Relaxed crystal structures

UPdAs2 (P4/nmm), relaxed in r2SCAN:
{"group": "P4/nmm", "origin": 2, "cell": {"a": 4.002, "c": 9.667}, "sites": [["U", "2c", 0.25, 0.25, 0.2634], ["Pd", "2a", 0.75, 0.25, 0], ["As", "2b", 0.75, 0.25, 0.5], ["As", "2c", 0.25, 0.25, 0.819]]}

LiNiCuAs (P4/nmm), relaxed in PBE:
{"group": "P4/nmm", "origin": 2, "cell": {"a": 4.035, "c": 6.114}, "sites": [["Li", "2c", 0.25, 0.25, 0.246], ["Ni", "2a", 0.75, 0.25, 0], ["Cu", "2b", 0.75, 0.25, 0.5], ["As", "2c", 0.25, 0.25, 0.7724]]}

Li2RhAs (P4/nmm), relaxed in r2SCAN:
{"group": "P4/nmm", "origin": 2, "cell": {"a": 4.274, "c": 5.882}, "sites": [["Li", "2c", 0.25, 0.25, 0.2433], ["Rh", "2a", 0.75, 0.25, 0], ["Li", "2b", 0.75, 0.25, 0.5], ["As", "2c", 0.25, 0.25, 0.7615]]}

LiRhPdAs (P4/nmm), relaxed in r2SCAN:
{"group": "P4/nmm", "origin": 2, "cell": {"a": 3.981, "c": 6.845}, "sites": [["Li", "2c", 0.25, 0.25, 0.2521], ["Rh", "2a", 0.75, 0.25, 0], ["Pd", "2b", 0.75, 0.25, 0.5], ["As", "2c", 0.25, 0.25, 0.7733]]}

ThRhAsN (P4/nmm), relaxed in r2SCAN:
{"group": "P4/nmm", "origin": 2, "cell": {"a": 4.119, "c": 8.505}, "sites": [["Th", "2c", 0.25, 0.25, 0.3666], ["Rh", "2a", 0.75, 0.25, 0], ["N", "2b", 0.75, 0.25, 0.5], ["As", "2c", 0.25, 0.25, 0.8454]]}

ThPtAsN (P4/nmm), relaxed in r2SCAN:
{"group": "P4/nmm", "origin": 2, "cell": {"a": 4.462, "c": 7.442}, "sites": [["Th", "2c", 0.25, 0.25, 0.3675], ["As", "2a", 0.75, 0.25, 0], ["N", "2b", 0.75, 0.25, 0.5], ["Pt", "2c", 0.25, 0.25, 0.8643]]}

Sn2AsSe (P4/mmm), relaxed in PBE:
{"group": "P4/mmm", "cell": {"a": 4.16, "c": 6.034}, "sites": [["Sn", "1a", 0, 0, 0], ["Sn", "1d", 0.5, 0.5, 0.5], ["As", "1b", 0, 0, 0.5], ["Se", "1c", 0.5, 0.5, 0]]}

ThSnAs2 (P4/mmm), relaxed in PBE:
{"group": "P4/mmm", "cell": {"a": 4.244, "c": 6.051}, "sites": [["Th", "1a", 0, 0, 0], ["Sn", "1d", 0.5, 0.5, 0.5], ["As", "1b", 0, 0, 0.5], ["As", "1c", 0.5, 0.5, 0]]}

PbSnAsS (P4/nmm), relaxed in r2SCAN:
{"group": "P4/nmm", "origin": 2, "cell": {"a": 5.798, "c": 6.236}, "sites": [["Sn", "2c", 0.25, 0.25, 0.4472], ["Pb", "2a", 0.75, 0.25, 0], ["As", "2b", 0.75, 0.25, 0.5], ["S", "2c", 0.25, 0.25, 0.0334]]}
